Relaxed structures from a DFT study of interstitial Cu at the antiphase boundary on (110) in GaSb (F-43m)

They can include metastable forms, forms that only their symmetry keeps from distorting, and reference structures, such as a clean host or a free molecule. Many lattices were held, and may come from another functional. Learned potentials proposed many of the starting structures, and made any amorphous part.

A periodic cell with the fault and a point defect at one site (1 Cu, 64 Ga and 64 Sb atoms, charge +1), relaxed in r2SCAN:
129
Lattice="8.673 -6.1327 0 8.673 6.1327 0 0 0 34.7238" pbc="T T T"
Ga 6.494 -3.029 1.035
Ga 10.848 -3.029 1.035
Sb 4.332 -1.494 1.042
Sb 8.671 -1.512 1.015
Sb 13.011 -1.494 1.042
Ga 6.506 3.106 1.043
Ga 10.836 3.107 1.043
Sb 8.671 4.64 1.039
Ga 8.672 0.036 3.143
Ga 8.672 -6.105 3.205
Sb 6.504 -4.569 3.208
Sb 10.84 -4.57 3.207
Ga 4.344 0.04 3.199
Ga 12.999 0.04 3.199
Sb 6.507 1.573 3.222
Sb 10.836 1.574 3.222
Ga 6.46 -3.012 5.352
Ga 10.885 -3.013 5.352
Sb 4.323 -1.465 5.389
Sb 13.021 -1.464 5.389
Sb 8.673 -1.423 5.406
Ga 6.51 3.123 5.377
Ga 10.834 3.123 5.377
Sb 8.672 4.666 5.398
Cu 8.672 -3.902 6.425
Sb 2.257 1.497 7.548
Sb 6.51 1.514 7.501
Sb 10.833 1.515 7.501
Sb 15.087 1.497 7.548
Ga 4.42 -0.138 7.689
Ga 12.924 -0.137 7.689
Ga 8.672 -0.045 7.708
Ga 8.672 6.06 7.68
Ga 4.328 -1.482 9.708
Ga 8.672 -1.469 9.673
Ga 13.015 -1.482 9.708
Ga 8.671 4.681 9.688
Sb 6.511 3.109 9.845
Sb 10.831 3.109 9.845
Sb 6.506 -3.019 9.878
Sb 10.838 -3.019 9.878
Sb 8.672 -0.061 11.936
Sb 4.337 -0.047 11.942
Sb 13.006 -0.047 11.942
Sb 8.672 6.081 11.945
Ga 2.166 1.47 11.983
Ga 6.511 1.474 11.962
Ga 10.832 1.474 11.962
Ga 15.177 1.47 11.983
Sb 6.504 -3.101 14.12
Sb 10.84 -3.101 14.12
Ga 4.335 -1.571 14.119
Ga 8.672 -1.572 14.121
Ga 13.009 -1.571 14.119
Sb 6.503 3.028 14.109
Sb 10.841 3.028 14.109
Ga 8.672 4.554 14.12
Sb 4.336 -0.043 16.281
Sb 8.673 -0.04 16.28
Sb 13.01 -0.042 16.281
Ga 2.168 1.487 16.284
Ga 6.503 1.488 16.279
Ga 10.842 1.488 16.279
Ga 15.177 1.487 16.284
Sb 8.673 6.09 16.278
Sb 6.506 -3.111 18.442
Sb 10.841 -3.11 18.442
Ga 4.337 -1.582 18.447
Ga 8.673 -1.581 18.445
Ga 13.01 -1.582 18.447
Sb 6.505 3.022 18.439
Sb 10.842 3.022 18.439
Ga 8.673 4.551 18.444
Sb 4.337 -0.044 20.607
Sb 8.674 -0.045 20.606
Sb 13.01 -0.044 20.607
Ga 2.168 1.485 20.607
Ga 6.506 1.485 20.605
Ga 10.842 1.485 20.605
Ga 15.179 1.485 20.607
Sb 8.674 6.087 20.606
Sb 6.506 -3.131 22.779
Sb 10.842 -3.131 22.779
Ga 4.338 -1.608 22.755
Ga 8.674 -1.607 22.754
Ga 13.011 -1.608 22.755
Sb 6.506 3.001 22.778
Sb 10.843 3.001 22.778
Ga 8.674 4.525 22.754
Sb 8.674 -6.098 24.855
Sb 4.338 0.035 24.855
Sb 8.674 0.036 24.854
Sb 13.011 0.035 24.855
Ga 6.506 -4.549 25.038
Ga 10.842 -4.549 25.038
Ga 6.506 1.584 25.037
Ga 10.843 1.584 25.037
Ga 6.505 -3.119 27.002
Ga 10.842 -3.119 27.002
Ga 6.505 3.014 27.002
Ga 10.843 3.014 27.002
Sb 4.338 -1.57 27.187
Sb 8.674 -1.57 27.185
Sb 13.01 -1.57 27.187
Sb 8.674 4.562 27.186
Ga 8.673 -6.062 29.284
Sb 6.505 -4.537 29.263
Sb 10.841 -4.537 29.263
Ga 4.337 0.072 29.285
Ga 8.673 0.072 29.282
Ga 13.009 0.073 29.285
Sb 6.505 1.596 29.264
Sb 10.841 1.596 29.264
Ga 6.504 -3.022 31.433
Ga 10.841 -3.022 31.433
Sb 4.336 -1.492 31.434
Sb 8.672 -1.492 31.431
Sb 13.008 -1.492 31.434
Ga 6.504 3.111 31.435
Ga 10.841 3.111 31.435
Sb 8.672 4.641 31.435
Ga 8.672 -6.088 33.594
Sb 6.502 -4.561 33.601
Sb 10.842 -4.561 33.601
Ga 4.336 0.042 33.594
Ga 8.672 0.05 33.585
Ga 13.007 0.042 33.594
Sb 6.502 1.576 33.606
Sb 10.841 1.576 33.606

A periodic cell with the fault and a point defect at one site (1 Cu, 64 Ga and 64 Sb atoms, charge +1), relaxed in r2SCAN:
129
Lattice="8.673 -6.1327 0 8.673 6.1327 0 0 0 34.7238" pbc="T T T"
Ga 6.506 -3.005 1.091
Ga 10.842 -3.005 1.092
Sb 4.338 -1.475 1.082
Sb 8.674 -1.476 1.087
Sb 13.01 -1.476 1.086
Ga 6.506 3.128 1.091
Ga 10.842 3.129 1.09
Sb 8.673 4.658 1.082
Sb 6.506 -4.545 3.25
Sb 6.506 1.587 3.25
Sb 10.843 1.588 3.249
Ga 8.674 -6.075 3.251
Sb 10.843 -4.546 3.25
Ga 4.338 0.057 3.251
Ga 8.675 0.058 3.254
Ga 13.011 0.058 3.253
Ga 6.506 -2.986 5.4
Ga 10.843 -2.987 5.401
Sb 4.339 -1.462 5.421
Sb 8.675 -1.463 5.422
Sb 13.011 -1.463 5.422
Ga 6.506 3.147 5.4
Ga 10.843 3.147 5.4
Sb 8.675 4.671 5.421
Sb 2.17 1.499 7.498
Sb 6.507 1.5 7.497
Sb 10.843 1.5 7.497
Sb 15.18 1.5 7.498
Ga 4.339 -0.049 7.683
Ga 8.675 -0.049 7.683
Ga 13.011 -0.049 7.683
Ga 8.675 6.084 7.683
Ga 4.338 -1.484 9.646
Ga 8.675 -1.484 9.646
Ga 13.011 -1.484 9.646
Ga 8.674 4.649 9.646
Sb 6.507 -3.033 9.832
Sb 10.843 -3.033 9.832
Sb 6.506 3.1 9.832
Sb 10.843 3.101 9.831
Sb 4.338 -0.071 11.909
Sb 8.674 -0.071 11.907
Sb 13.01 -0.07 11.907
Ga 2.169 1.453 11.929
Ga 6.506 1.453 11.929
Ga 10.842 1.454 11.928
Ga 15.179 1.453 11.929
Sb 8.674 6.062 11.909
Sb 6.505 -3.121 14.079
Sb 10.842 -3.122 14.08
Ga 4.337 -1.591 14.079
Ga 8.674 -1.592 14.075
Ga 13.009 -1.591 14.075
Sb 6.505 3.012 14.079
Sb 10.841 3.013 14.079
Ga 8.673 4.542 14.078
Sb 4.336 -0.059 16.248
Sb 8.672 -0.059 16.243
Sb 13.009 -0.058 16.243
Ga 2.167 1.469 16.238
Ga 6.505 1.471 16.237
Ga 10.841 1.471 16.236
Ga 15.177 1.47 16.237
Sb 8.672 6.073 16.247
Sb 6.503 -3.128 18.406
Sb 10.84 -3.127 18.406
Ga 4.335 -1.596 18.407
Ga 8.671 -1.6 18.396
Ga 13.009 -1.6 18.396
Sb 6.504 3.005 18.406
Sb 10.84 3.008 18.404
Ga 8.671 4.536 18.406
Sb 4.331 -0.062 20.58
Sb 8.668 -0.061 20.564
Sb 13.011 -0.061 20.564
Ga 2.166 1.475 20.567
Ga 6.499 1.468 20.563
Ga 10.84 1.46 20.551
Ga 15.18 1.468 20.563
Sb 8.676 6.071 20.579
Sb 6.498 -3.145 22.742
Ga 4.332 -1.616 22.728
Ga 8.671 -1.626 22.7
Ga 13.009 -1.627 22.699
Sb 6.51 2.988 22.741
Sb 10.84 2.977 22.733
Ga 8.675 4.518 22.728
Sb 10.84 -3.144 22.756
Sb 8.679 -6.117 24.846
Sb 4.329 0.015 24.845
Sb 8.615 0.032 24.806
Sb 13.067 0.032 24.805
Ga 10.84 -4.552 25.015
Ga 6.561 -4.505 25.024
Ga 6.447 1.627 25.023
Ga 10.841 1.644 25.024
Cu 10.843 -0.769 26.017
Ga 6.449 -3.16 27.03
Ga 10.841 -3.176 27.026
Ga 6.56 2.972 27.029
Ga 10.841 3.017 27.037
Sb 8.617 -1.564 27.244
Sb 13.066 -1.564 27.244
Sb 4.329 -1.55 27.207
Sb 8.679 4.582 27.207
Ga 8.676 -6.052 29.324
Sb 6.51 -4.523 29.31
Sb 10.841 -4.51 29.318
Ga 4.332 0.08 29.324
Sb 6.498 1.61 29.31
Sb 10.841 1.61 29.297
Ga 8.672 0.092 29.352
Ga 13.009 0.092 29.353
Ga 6.5 -3.003 31.489
Ga 10.841 -2.994 31.501
Sb 4.332 -1.473 31.473
Sb 8.669 -1.474 31.488
Sb 13.013 -1.474 31.488
Ga 6.509 3.13 31.489
Ga 10.841 3.123 31.485
Sb 8.677 4.66 31.472
Ga 8.673 -6.072 33.646
Sb 6.506 -4.54 33.646
Sb 10.841 -4.542 33.648
Ga 4.337 0.061 33.646
Sb 6.504 1.593 33.646
Sb 10.841 1.592 33.646
Ga 8.672 0.065 33.656
Ga 13.01 0.065 33.657

A periodic cell with the fault and a point defect at one site (1 Cu, 64 Ga and 64 Sb atoms, charge +1), relaxed in r2SCAN:
129
Lattice="8.673 -6.1327 0 8.673 6.1327 0 0 0 34.7238" pbc="T T T"
Ga 6.501 -3 1.017
Ga 10.841 -3 1.017
Sb 4.328 -1.476 1.035
Sb 8.671 -1.479 1.046
Sb 13.014 -1.475 1.035
Ga 6.5 3.116 1.045
Ga 10.841 3.116 1.045
Sb 8.67 4.654 1.022
Ga 4.397 -0.016 3.238
Ga 12.944 -0.015 3.238
Ga 8.671 0.056 3.201
Sb 2.23 1.572 3.183
Sb 6.505 1.593 3.226
Sb 10.836 1.594 3.226
Sb 15.112 1.573 3.184
Ga 8.671 6.124 3.21
Cu 8.674 -3.826 4.392
Ga 6.458 -3.004 5.43
Ga 10.884 -3.004 5.43
Sb 4.317 -1.467 5.439
Sb 13.023 -1.466 5.438
Sb 8.67 -1.398 5.434
Ga 6.51 3.118 5.397
Ga 10.83 3.118 5.397
Sb 8.67 4.662 5.424
Sb 2.168 1.485 7.524
Sb 6.505 1.498 7.513
Sb 10.836 1.498 7.513
Sb 15.173 1.485 7.524
Ga 4.346 -0.06 7.717
Ga 12.995 -0.06 7.716
Ga 8.671 6.065 7.7
Ga 8.671 -0.049 7.784
Ga 4.332 -1.485 9.684
Ga 8.671 -1.516 9.713
Ga 13.01 -1.485 9.684
Ga 8.671 4.648 9.678
Sb 6.494 -3.045 9.861
Sb 10.848 -3.045 9.861
Sb 6.504 3.096 9.854
Sb 10.838 3.097 9.854
Sb 4.337 -0.072 11.939
Sb 8.672 -0.068 11.944
Sb 13.007 -0.072 11.939
Sb 8.672 6.062 11.934
Ga 2.168 1.45 11.971
Ga 15.175 1.45 11.971
Ga 6.503 1.456 11.964
Ga 10.841 1.456 11.964
Sb 6.505 -3.117 14.109
Sb 10.841 -3.116 14.109
Ga 4.337 -1.587 14.118
Ga 8.673 -1.586 14.121
Ga 13.009 -1.587 14.118
Sb 6.505 3.016 14.107
Sb 10.841 3.016 14.107
Ga 8.673 4.546 14.113
Sb 4.337 -0.051 16.277
Sb 8.674 -0.05 16.279
Sb 13.01 -0.051 16.277
Ga 2.168 1.478 16.276
Ga 6.506 1.479 16.275
Ga 10.842 1.479 16.275
Ga 15.179 1.478 16.276
Sb 8.674 6.081 16.274
Sb 6.506 -3.116 18.435
Sb 10.843 -3.116 18.435
Ga 4.338 -1.586 18.442
Ga 8.674 -1.587 18.443
Ga 13.011 -1.587 18.442
Sb 6.506 3.017 18.435
Sb 10.843 3.017 18.435
Ga 8.674 4.546 18.44
Sb 4.338 -0.045 20.602
Sb 8.675 -0.045 20.602
Sb 13.011 -0.045 20.602
Ga 2.17 1.485 20.601
Ga 6.507 1.485 20.601
Ga 10.843 1.485 20.601
Ga 15.18 1.485 20.601
Sb 8.675 6.088 20.6
Ga 4.338 -1.603 22.75
Ga 13.011 -1.603 22.75
Ga 8.675 4.529 22.749
Sb 6.507 -3.127 22.772
Sb 10.843 -3.127 22.772
Ga 8.675 -1.603 22.75
Sb 6.507 3.006 22.772
Sb 10.843 3.006 22.772
Sb 8.675 -6.09 24.849
Sb 4.338 0.043 24.849
Sb 8.675 0.044 24.85
Sb 13.011 0.043 24.849
Ga 6.506 -4.541 25.031
Ga 10.843 -4.541 25.031
Ga 6.506 1.592 25.032
Ga 10.843 1.592 25.032
Ga 6.506 -3.107 26.993
Ga 10.842 -3.107 26.993
Ga 6.505 3.025 26.995
Ga 10.843 3.025 26.996
Sb 4.338 -1.559 27.183
Sb 8.674 -1.558 27.183
Sb 13.01 -1.558 27.183
Sb 8.674 4.573 27.182
Ga 8.673 -6.047 29.277
Sb 6.505 -4.524 29.256
Sb 10.842 -4.524 29.256
Ga 4.337 0.085 29.28
Ga 8.673 0.087 29.279
Ga 13.01 0.085 29.28
Sb 6.504 1.61 29.26
Sb 10.842 1.61 29.26
Ga 6.504 -3.005 31.422
Ga 10.841 -3.005 31.422
Sb 4.335 -1.476 31.433
Sb 8.672 -1.476 31.431
Sb 13.009 -1.476 31.433
Ga 6.504 3.125 31.43
Ga 10.84 3.125 31.43
Sb 8.672 4.656 31.429
Ga 8.671 -6.064 33.58
Sb 6.501 -4.54 33.591
Sb 10.842 -4.54 33.591
Ga 4.338 0.065 33.589
Ga 8.671 0.056 33.592
Ga 13.004 0.065 33.589
Sb 6.507 1.592 33.603
Sb 10.836 1.592 33.603

A periodic cell with the fault and a point defect at one site (1 Cu, 64 Ga and 64 Sb atoms, charge +1), relaxed in r2SCAN:
129
Lattice="8.673 -6.1327 0 8.673 6.1327 0 0 0 34.7238" pbc="T T T"
Ga 6.502 -3.025 1.046
Ga 10.817 -3.037 1.024
Sb 13.061 -1.469 0.991
Sb 8.684 4.644 1.048
Sb 4.343 -1.49 1.054
Sb 8.667 -1.483 1.057
Ga 6.536 3.085 1.054
Ga 10.851 3.113 1.064
Sb 6.503 -4.53 3.239
Cu 11.911 -2.243 3.232
Ga 4.368 0.012 3.235
Ga 8.673 0.032 3.236
Ga 17.266 -0.004 3.234
Ga 13.014 0.09 3.232
Sb 2.151 1.493 3.245
Sb 6.508 1.578 3.237
Sb 10.827 1.588 3.239
Ga 6.5 -3 5.416
Ga 10.809 -3.015 5.446
Sb 4.343 -1.469 5.427
Sb 8.663 -1.462 5.426
Ga 6.531 3.112 5.403
Ga 10.85 3.141 5.395
Sb 8.68 4.663 5.432
Sb 13.05 -1.454 5.481
Sb 2.181 1.478 7.521
Sb 6.509 1.496 7.515
Sb 10.814 1.524 7.511
Sb 15.179 1.503 7.515
Ga 4.354 -0.068 7.7
Ga 8.671 -0.061 7.706
Ga 8.668 6.076 7.702
Ga 12.978 0.005 7.77
Ga 4.338 -1.48 9.677
Ga 8.675 -1.48 9.676
Ga 13.01 -1.495 9.685
Ga 8.676 4.661 9.678
Sb 10.839 -3.035 9.849
Sb 6.512 3.103 9.848
Sb 6.507 -3.03 9.855
Sb 10.84 3.109 9.857
Sb 4.34 -0.064 11.932
Sb 8.675 -0.064 11.931
Sb 13.012 -0.063 11.932
Sb 8.674 6.071 11.935
Ga 2.171 1.459 11.961
Ga 6.507 1.462 11.959
Ga 10.842 1.46 11.96
Ga 15.18 1.462 11.962
Sb 6.507 -3.111 14.105
Sb 10.844 -3.111 14.103
Ga 4.339 -1.58 14.111
Ga 8.675 -1.581 14.109
Ga 13.013 -1.581 14.112
Sb 6.508 3.021 14.104
Sb 10.845 3.021 14.104
Ga 8.676 4.551 14.111
Sb 4.339 -0.047 16.273
Sb 8.676 -0.048 16.272
Sb 13.012 -0.047 16.273
Ga 2.17 1.483 16.27
Ga 6.507 1.482 16.271
Ga 10.844 1.482 16.271
Ga 15.181 1.482 16.272
Sb 8.676 6.085 16.272
Sb 6.507 -3.114 18.433
Sb 10.843 -3.114 18.433
Ga 4.338 -1.584 18.438
Ga 8.675 -1.584 18.437
Ga 13.012 -1.585 18.438
Sb 6.507 3.018 18.433
Sb 10.843 3.019 18.433
Ga 8.675 4.549 18.437
Sb 4.338 -0.045 20.6
Sb 8.674 -0.045 20.6
Sb 13.011 -0.045 20.6
Ga 2.169 1.485 20.599
Ga 6.506 1.485 20.598
Ga 10.842 1.485 20.598
Ga 15.179 1.485 20.598
Sb 8.674 6.087 20.6
Ga 4.337 -1.605 22.747
Ga 8.673 -1.606 22.747
Ga 13.01 -1.606 22.747
Ga 8.673 4.527 22.747
Sb 6.505 -3.13 22.772
Sb 10.841 -3.13 22.773
Sb 6.505 3.003 22.773
Sb 10.842 3.003 22.772
Sb 8.672 -6.095 24.85
Sb 13.009 0.038 24.849
Sb 4.336 0.038 24.85
Sb 8.673 0.038 24.85
Ga 6.504 -4.546 25.03
Ga 10.84 -4.546 25.032
Ga 6.504 1.587 25.031
Ga 10.841 1.587 25.031
Ga 6.503 -3.114 26.994
Ga 10.84 -3.115 26.999
Ga 6.504 3.017 26.997
Ga 10.841 3.018 26.996
Sb 4.335 -1.564 27.184
Sb 8.671 -1.565 27.184
Sb 13.009 -1.566 27.182
Sb 8.672 4.567 27.183
Ga 8.67 -6.055 29.278
Sb 6.503 -4.531 29.259
Sb 10.841 -4.533 29.265
Ga 4.337 0.076 29.282
Ga 8.671 0.076 29.281
Ga 13.008 0.077 29.277
Sb 6.504 1.603 29.264
Sb 10.839 1.601 29.261
Ga 6.504 -3.019 31.429
Ga 10.838 -3.017 31.435
Sb 4.337 -1.487 31.436
Sb 8.672 -1.488 31.434
Sb 13.009 -1.491 31.43
Ga 6.51 3.115 31.437
Ga 10.837 3.122 31.426
Sb 8.672 4.654 31.433
Ga 12.979 0.111 33.536
Ga 8.672 -6.089 33.601
Sb 10.854 -4.568 33.601
Sb 6.51 -4.549 33.607
Ga 4.35 0.034 33.604
Ga 8.668 0.037 33.597
Sb 6.508 1.575 33.605
Sb 10.81 1.605 33.61

A periodic cell with the fault and a point defect at one site (1 Cu, 64 Ga and 64 Sb atoms, charge +1), relaxed in r2SCAN:
129
Lattice="8.673 -6.1327 0 8.673 6.1327 0 0 0 34.7238" pbc="T T T"
Ga 6.495 -3.029 1.101
Ga 10.851 -3.029 1.101
Sb 4.335 -1.491 1.091
Sb 8.673 -1.513 1.12
Sb 13.011 -1.49 1.092
Ga 6.507 3.112 1.096
Ga 10.84 3.112 1.096
Sb 8.673 4.644 1.085
Ga 8.674 -6.089 3.258
Sb 6.504 -4.561 3.261
Sb 10.844 -4.56 3.261
Ga 4.339 0.043 3.264
Ga 8.673 0.049 3.274
Ga 13.008 0.043 3.264
Sb 6.505 1.578 3.257
Sb 10.842 1.577 3.257
Ga 6.506 -2.994 5.412
Ga 10.842 -2.994 5.412
Sb 4.338 -1.47 5.434
Sb 8.674 -1.47 5.439
Sb 13.01 -1.47 5.434
Ga 6.506 3.14 5.41
Ga 10.842 3.14 5.41
Sb 8.674 4.664 5.43
Sb 2.17 1.498 7.509
Sb 6.506 1.499 7.509
Sb 10.843 1.499 7.509
Sb 15.179 1.498 7.509
Ga 4.338 -0.05 7.696
Ga 13.01 -0.051 7.696
Ga 8.674 -0.049 7.701
Ga 8.674 6.082 7.695
Ga 4.338 -1.48 9.661
Ga 8.675 -1.48 9.663
Ga 13.011 -1.48 9.661
Ga 8.674 4.652 9.659
Sb 6.506 -3.029 9.841
Sb 10.843 -3.029 9.841
Sb 6.506 3.104 9.841
Sb 10.843 3.104 9.841
Sb 4.338 -0.063 11.919
Sb 8.674 -0.063 11.92
Sb 13.011 -0.063 11.919
Ga 2.169 1.46 11.942
Ga 6.506 1.46 11.942
Ga 10.843 1.461 11.942
Ga 15.179 1.46 11.942
Sb 8.674 6.069 11.917
Sb 6.506 -3.11 14.088
Sb 10.842 -3.11 14.088
Ga 4.337 -1.58 14.091
Ga 8.674 -1.58 14.092
Ga 13.01 -1.58 14.091
Sb 6.505 3.023 14.089
Sb 10.842 3.023 14.089
Ga 8.674 4.552 14.09
Ga 2.168 1.485 16.248
Ga 6.505 1.485 16.25
Ga 10.841 1.485 16.25
Ga 15.178 1.485 16.248
Sb 4.337 -0.044 16.255
Sb 8.673 -0.044 16.256
Sb 13.01 -0.044 16.255
Sb 8.673 6.088 16.254
Sb 6.504 -3.108 18.411
Sb 10.841 -3.108 18.411
Ga 4.336 -1.579 18.415
Ga 8.673 -1.579 18.416
Ga 13.009 -1.579 18.415
Sb 6.504 3.024 18.414
Sb 10.841 3.024 18.414
Ga 8.673 4.552 18.414
Sb 4.336 -0.038 20.581
Sb 8.673 -0.036 20.581
Sb 13.009 -0.037 20.581
Ga 2.168 1.492 20.57
Ga 6.504 1.492 20.575
Ga 10.841 1.492 20.575
Ga 15.177 1.492 20.57
Sb 8.673 6.095 20.578
Sb 6.504 -3.119 22.744
Sb 10.841 -3.119 22.745
Ga 4.335 -1.596 22.724
Ga 8.672 -1.597 22.723
Ga 13.01 -1.596 22.724
Ga 8.672 4.534 22.719
Sb 6.504 3.011 22.753
Sb 10.84 3.011 22.753
Sb 8.672 -6.081 24.822
Sb 8.672 0.041 24.835
Sb 4.338 0.051 24.83
Sb 13.006 0.051 24.83
Ga 6.502 -4.536 24.995
Ga 10.842 -4.536 24.995
Ga 6.509 1.597 25.008
Ga 10.835 1.597 25.009
Ga 6.504 -3.099 26.954
Ga 10.841 -3.1 26.954
Ga 6.498 3.016 26.982
Ga 10.847 3.016 26.982
Sb 8.673 4.571 27.147
Sb 4.333 -1.555 27.161
Sb 8.673 -1.558 27.177
Sb 13.011 -1.556 27.161
Sb 6.437 -4.541 29.217
Sb 10.905 -4.541 29.219
Ga 8.671 -6.118 29.271
Ga 4.399 0.013 29.305
Ga 12.944 0.012 29.306
Ga 8.672 0.091 29.263
Sb 6.504 1.619 29.261
Sb 10.84 1.619 29.261
Cu 8.667 -3.806 30.402
Ga 6.465 -3.028 31.492
Ga 10.878 -3.029 31.492
Sb 4.322 -1.489 31.475
Sb 13.023 -1.49 31.476
Sb 8.673 -1.404 31.475
Ga 6.513 3.091 31.463
Ga 10.832 3.091 31.463
Sb 8.673 4.641 31.461
Ga 8.673 -6.099 33.64
Sb 6.504 -4.565 33.65
Sb 6.502 1.581 33.643
Sb 10.844 1.58 33.643
Sb 10.841 -4.565 33.65
Ga 4.344 0.039 33.656
Ga 13.002 0.039 33.655
Ga 8.673 0.06 33.735

A periodic cell with the fault and a point defect at one site (1 Cu, 64 Ga and 64 Sb atoms, charge +1), relaxed in r2SCAN:
129
Lattice="8.673 -6.1327 0 8.673 6.1327 0 0 0 34.7238" pbc="T T T"
Ga 6.519 -3.031 1.05
Ga 10.883 -2.973 1.018
Sb 4.336 -1.512 1.018
Ga 6.515 3.108 1.046
Sb 8.678 4.644 1.05
Sb 8.68 -1.491 1.051
Sb 13.044 -1.463 1.055
Ga 10.833 3.099 1.051
Ga 8.654 -6.115 3.226
Sb 6.504 -4.556 3.228
Sb 10.818 -4.557 3.199
Ga 4.383 0.001 3.167
Ga 8.683 0.04 3.207
Ga 13.009 0.042 3.235
Sb 6.519 1.58 3.226
Sb 10.843 1.572 3.225
Ga 6.59 -3.036 5.396
Ga 10.834 -2.962 5.41
Sb 4.349 -1.571 5.391
Sb 13.021 -1.462 5.422
Sb 8.68 -1.436 5.411
Cu 3.491 0.907 5.407
Ga 6.505 3.125 5.392
Ga 10.799 3.1 5.388
Sb 8.667 4.665 5.414
Sb 6.5 1.502 7.506
Sb 10.825 1.496 7.508
Sb 15.157 1.5 7.515
Sb 10.742 -4.61 7.567
Ga 4.318 -0.055 7.692
Ga 8.668 -0.062 7.705
Ga 12.991 -0.053 7.692
Ga 8.611 6.031 7.701
Ga 4.311 -1.488 9.667
Ga 8.668 -1.473 9.679
Ga 13.03 -1.452 9.676
Ga 8.661 4.644 9.689
Sb 6.497 -3.021 9.844
Sb 10.826 3.095 9.845
Sb 10.86 -2.99 9.897
Sb 6.496 3.094 9.854
Sb 4.331 -0.063 11.92
Sb 8.669 -0.059 11.936
Sb 13.009 -0.056 11.941
Sb 8.663 6.079 11.93
Ga 2.164 1.461 11.973
Ga 6.498 1.461 11.965
Ga 10.839 1.465 11.964
Ga 15.17 1.477 11.963
Sb 6.503 -3.104 14.109
Sb 10.839 -3.106 14.113
Ga 4.332 -1.579 14.106
Ga 8.671 -1.574 14.115
Ga 13.008 -1.577 14.118
Sb 6.501 3.024 14.106
Sb 10.835 3.027 14.105
Ga 8.667 4.56 14.11
Sb 4.334 -0.044 16.268
Sb 8.671 -0.043 16.277
Sb 13.006 -0.043 16.277
Ga 2.165 1.485 16.279
Ga 6.503 1.486 16.275
Ga 10.838 1.488 16.275
Ga 15.175 1.487 16.276
Sb 8.669 6.088 16.274
Sb 6.503 -3.111 18.437
Sb 10.839 -3.111 18.439
Ga 4.335 -1.581 18.438
Ga 8.671 -1.581 18.443
Ga 13.008 -1.581 18.443
Sb 6.502 3.021 18.436
Sb 10.839 3.022 18.436
Ga 8.671 4.551 18.441
Sb 4.336 -0.043 20.602
Sb 8.672 -0.043 20.605
Sb 13.009 -0.043 20.606
Ga 2.167 1.487 20.605
Ga 6.504 1.487 20.603
Ga 10.841 1.488 20.603
Ga 15.177 1.487 20.603
Sb 8.672 6.089 20.604
Sb 6.505 -3.129 22.777
Sb 10.841 -3.129 22.779
Ga 4.337 -1.604 22.751
Ga 8.673 -1.604 22.753
Ga 13.01 -1.605 22.754
Sb 6.505 3.004 22.777
Sb 10.842 3.004 22.777
Ga 8.673 4.529 22.753
Sb 8.674 -6.094 24.855
Sb 4.338 0.039 24.853
Sb 8.675 0.039 24.855
Sb 13.011 0.039 24.856
Ga 6.506 -4.544 25.037
Ga 10.843 -4.545 25.039
Ga 6.507 1.588 25.037
Ga 10.843 1.589 25.037
Ga 6.507 -3.114 27.002
Ga 10.844 -3.115 27.005
Ga 6.507 3.018 27.003
Ga 10.845 3.019 27.002
Sb 4.34 -1.564 27.187
Sb 8.676 -1.565 27.188
Sb 13.012 -1.565 27.189
Sb 8.676 4.568 27.189
Ga 8.678 -6.056 29.288
Sb 6.509 -4.532 29.266
Sb 10.846 -4.532 29.27
Ga 4.342 0.078 29.285
Ga 8.679 0.078 29.285
Ga 13.014 0.076 29.288
Sb 6.511 1.602 29.267
Sb 10.847 1.602 29.266
Ga 6.513 -3.015 31.434
Ga 10.848 -3.016 31.441
Sb 4.342 -1.487 31.436
Sb 8.68 -1.485 31.437
Sb 13.017 -1.486 31.441
Ga 6.513 3.116 31.439
Ga 10.846 3.115 31.438
Sb 8.681 4.649 31.442
Ga 8.677 -6.084 33.604
Sb 10.849 -4.554 33.616
Sb 6.513 -4.549 33.605
Ga 8.682 0.044 33.599
Ga 4.347 0.055 33.59
Ga 13.019 0.056 33.594
Sb 6.516 1.58 33.61
Sb 10.847 1.579 33.608
